Relaxed structures from a DFT study of MoO2Cl2 adsorbed on Mo/N-terminated β-Mo2N(001)

They can include metastable forms and reference structures, such as a clean host or a free molecule. Learned potentials proposed many of the starting structures, and made any amorphous part.

A slab (Cl2Mo73N36O2), relaxed in rev-vdW-DF2 with the first 72 atoms held:
113
Lattice="12.0037 0 0 -3.0009 9.0027 0 0 0 25" pbc="T T F"
Mo 1.511 1.5 6
Mo 7.512 1.5 6
Mo -1.49 4.501 6
Mo 4.511 4.501 6
Mo 1.51 7.502 6
Mo 7.512 7.502 6
N 0.01 0 6.094
N 6.012 0 6.094
N 3.011 3.001 6.094
N 9.013 3.001 6.094
N 0.01 6.002 6.094
N 6.012 6.002 6.094
Mo 4.511 1.5 6.188
Mo 10.513 1.5 6.188
Mo 1.511 4.501 6.188
Mo 7.512 4.501 6.188
Mo -1.49 7.502 6.188
Mo 4.511 7.502 6.188
Mo 3.011 0 7.997
Mo 9.013 0 7.997
Mo 0.01 3.001 7.997
Mo 6.012 3.001 7.997
Mo 3.011 6.002 7.997
Mo 9.013 6.002 7.997
N 1.511 1.5 8.091
N 7.512 1.5 8.091
N -1.49 4.501 8.091
N 4.511 4.501 8.091
N 1.51 7.502 8.091
N 7.512 7.502 8.091
Mo 0.01 0 8.185
Mo 6.012 0 8.185
Mo 3.011 3.001 8.185
Mo 9.013 3.001 8.185
Mo 0.01 6.002 8.185
Mo 6.012 6.002 8.185
Mo 4.511 1.5 9.993
Mo 10.513 1.5 9.993
Mo 1.511 4.501 9.993
Mo 7.512 4.501 9.993
Mo -1.49 7.502 9.993
Mo 4.511 7.502 9.993
N 3.011 0 10.088
N 9.013 0 10.088
N 0.01 3.001 10.088
N 6.012 3.001 10.088
N 3.011 6.002 10.088
N 9.013 6.002 10.088
Mo 1.511 1.5 10.182
Mo 7.512 1.5 10.182
Mo -1.49 4.501 10.182
Mo 4.511 4.501 10.182
Mo 1.51 7.502 10.182
Mo 7.512 7.502 10.182
Mo 0.01 0 11.99
Mo 6.012 0 11.99
Mo 3.011 3.001 11.99
Mo 9.013 3.001 11.99
Mo 0.01 6.002 11.99
Mo 6.012 6.002 11.99
N 4.511 1.5 12.084
N 10.513 1.5 12.084
N 1.511 4.501 12.084
N 7.512 4.501 12.084
N -1.49 7.502 12.084
N 4.511 7.502 12.084
Mo 3.011 0 12.178
Mo 9.013 0 12.178
Mo 0.01 3.001 12.178
Mo 6.012 3.001 12.178
Mo 3.011 6.002 12.178
Mo 9.013 6.002 12.178
N 3.003 3.007 14.042
N -0.006 6.014 14.046
N 3.013 8.999 14.033
N 0.006 0.002 14.053
Mo 1.516 1.524 14.124
Mo 7.494 1.489 14.133
N 9.015 2.999 14.051
Mo 4.501 4.476 14.143
N 6.024 5.987 14.051
Mo 1.526 7.517 14.127
Mo -1.499 4.504 14.158
Mo -1.527 7.476 14.25
Mo 7.519 7.497 14.159
Mo 4.521 1.494 14.256
Mo 10.519 1.508 14.261
Mo 1.509 4.525 14.252
Mo 7.541 4.522 14.255
Mo 4.507 7.482 14.255
Mo 9.023 0.005 15.966
Mo -0.001 3 15.972
Mo 9.052 3.017 16.045
Mo 0.001 5.971 16.035
Mo 3.011 6.001 15.965
Mo 6.017 6.045 16.038
Mo 9.014 6.007 15.968
Mo 8.97 8.989 16.044
Mo 3.025 0.042 16.093
Mo 3.072 2.966 16.125
Mo 5.999 2.978 16.084
Mo 5.964 0.059 16.172
N 1.438 1.52 16.226
N 7.582 1.491 16.234
N 4.522 4.553 16.243
N 1.515 7.439 16.243
N -1.499 4.518 16.356
N 7.518 7.492 16.359
Mo 4.482 1.335 18.049
O 3.102 0.129 18.085
O 5.889 0.135 18.145
Cl 6.161 3.145 18.542
Cl 2.846 3.175 18.573

A slab (Cl2Mo73N36O2), relaxed in rev-vdW-DF2 with the first 72 atoms held:
113
Lattice="12.0037 0 0 -3.0009 9.0027 0 0 0 25" pbc="T T F"
Mo 1.511 1.5 6
Mo 7.512 1.5 6
Mo -1.49 4.501 6
Mo 4.511 4.501 6
Mo 1.51 7.502 6
Mo 7.512 7.502 6
N 0.01 0 6.094
N 6.012 0 6.094
N 3.011 3.001 6.094
N 9.013 3.001 6.094
N 0.01 6.002 6.094
N 6.012 6.002 6.094
Mo 4.511 1.5 6.188
Mo 10.513 1.5 6.188
Mo 1.511 4.501 6.188
Mo 7.512 4.501 6.188
Mo -1.49 7.502 6.188
Mo 4.511 7.502 6.188
Mo 3.011 0 7.997
Mo 9.013 0 7.997
Mo 0.01 3.001 7.997
Mo 6.012 3.001 7.997
Mo 3.011 6.002 7.997
Mo 9.013 6.002 7.997
N 1.511 1.5 8.091
N 7.512 1.5 8.091
N -1.49 4.501 8.091
N 4.511 4.501 8.091
N 1.51 7.502 8.091
N 7.512 7.502 8.091
Mo 0.01 0 8.185
Mo 6.012 0 8.185
Mo 3.011 3.001 8.185
Mo 9.013 3.001 8.185
Mo 0.01 6.002 8.185
Mo 6.012 6.002 8.185
Mo 4.511 1.5 9.993
Mo 10.513 1.5 9.993
Mo 1.511 4.501 9.993
Mo 7.512 4.501 9.993
Mo -1.49 7.502 9.993
Mo 4.511 7.502 9.993
N 3.011 0 10.088
N 9.013 0 10.088
N 0.01 3.001 10.088
N 6.012 3.001 10.088
N 3.011 6.002 10.088
N 9.013 6.002 10.088
Mo 1.511 1.5 10.182
Mo 7.512 1.5 10.182
Mo -1.49 4.501 10.182
Mo 4.511 4.501 10.182
Mo 1.51 7.502 10.182
Mo 7.512 7.502 10.182
Mo 0.01 0 11.99
Mo 6.012 0 11.99
Mo 3.011 3.001 11.99
Mo 9.013 3.001 11.99
Mo 0.01 6.002 11.99
Mo 6.012 6.002 11.99
N 4.511 1.5 12.084
N 10.513 1.5 12.084
N 1.511 4.501 12.084
N 7.512 4.501 12.084
N -1.49 7.502 12.084
N 4.511 7.502 12.084
Mo 3.011 0 12.178
Mo 9.013 0 12.178
Mo 0.01 3.001 12.178
Mo 6.012 3.001 12.178
Mo 3.011 6.002 12.178
Mo 9.013 6.002 12.178
N 0.009 0.001 14.047
N 3.006 3.007 14.041
N 9.014 3 14.047
N -0.005 6.011 14.043
N 6.027 5.992 14.043
N 3.015 8.996 14.041
Mo 1.526 1.519 14.12
Mo 7.497 1.482 14.12
Mo 4.492 4.483 14.133
Mo 1.53 7.519 14.133
Mo -1.501 4.506 14.157
Mo 7.55 4.531 14.247
Mo -1.528 7.473 14.247
Mo 7.523 7.496 14.157
Mo 4.511 1.5 14.28
Mo 10.513 1.501 14.253
Mo 1.517 4.514 14.258
Mo 4.505 7.49 14.258
Mo 3.011 0.014 16.039
Mo 9.024 0.007 15.965
Mo -0.001 2.994 15.965
Mo 6.012 2.987 16.039
Mo 9.06 3.009 16.039
Mo 0.015 5.961 16.029
Mo 3.011 6.002 15.965
Mo 6.006 6.044 16.029
Mo 9.013 6.002 15.966
Mo 8.965 8.996 16.039
Mo 5.931 0.059 16.214
N 1.448 1.512 16.219
N 7.574 1.488 16.218
Mo 3.091 2.942 16.214
N 4.518 4.555 16.241
N 1.504 7.448 16.241
N -1.492 4.513 16.352
N 7.514 7.49 16.352
Mo 4.511 1.501 18.035
O 5.846 0.152 18.183
O 3.177 2.85 18.183
Cl 6.213 3.174 18.487
Cl -0.191 8.83 18.487
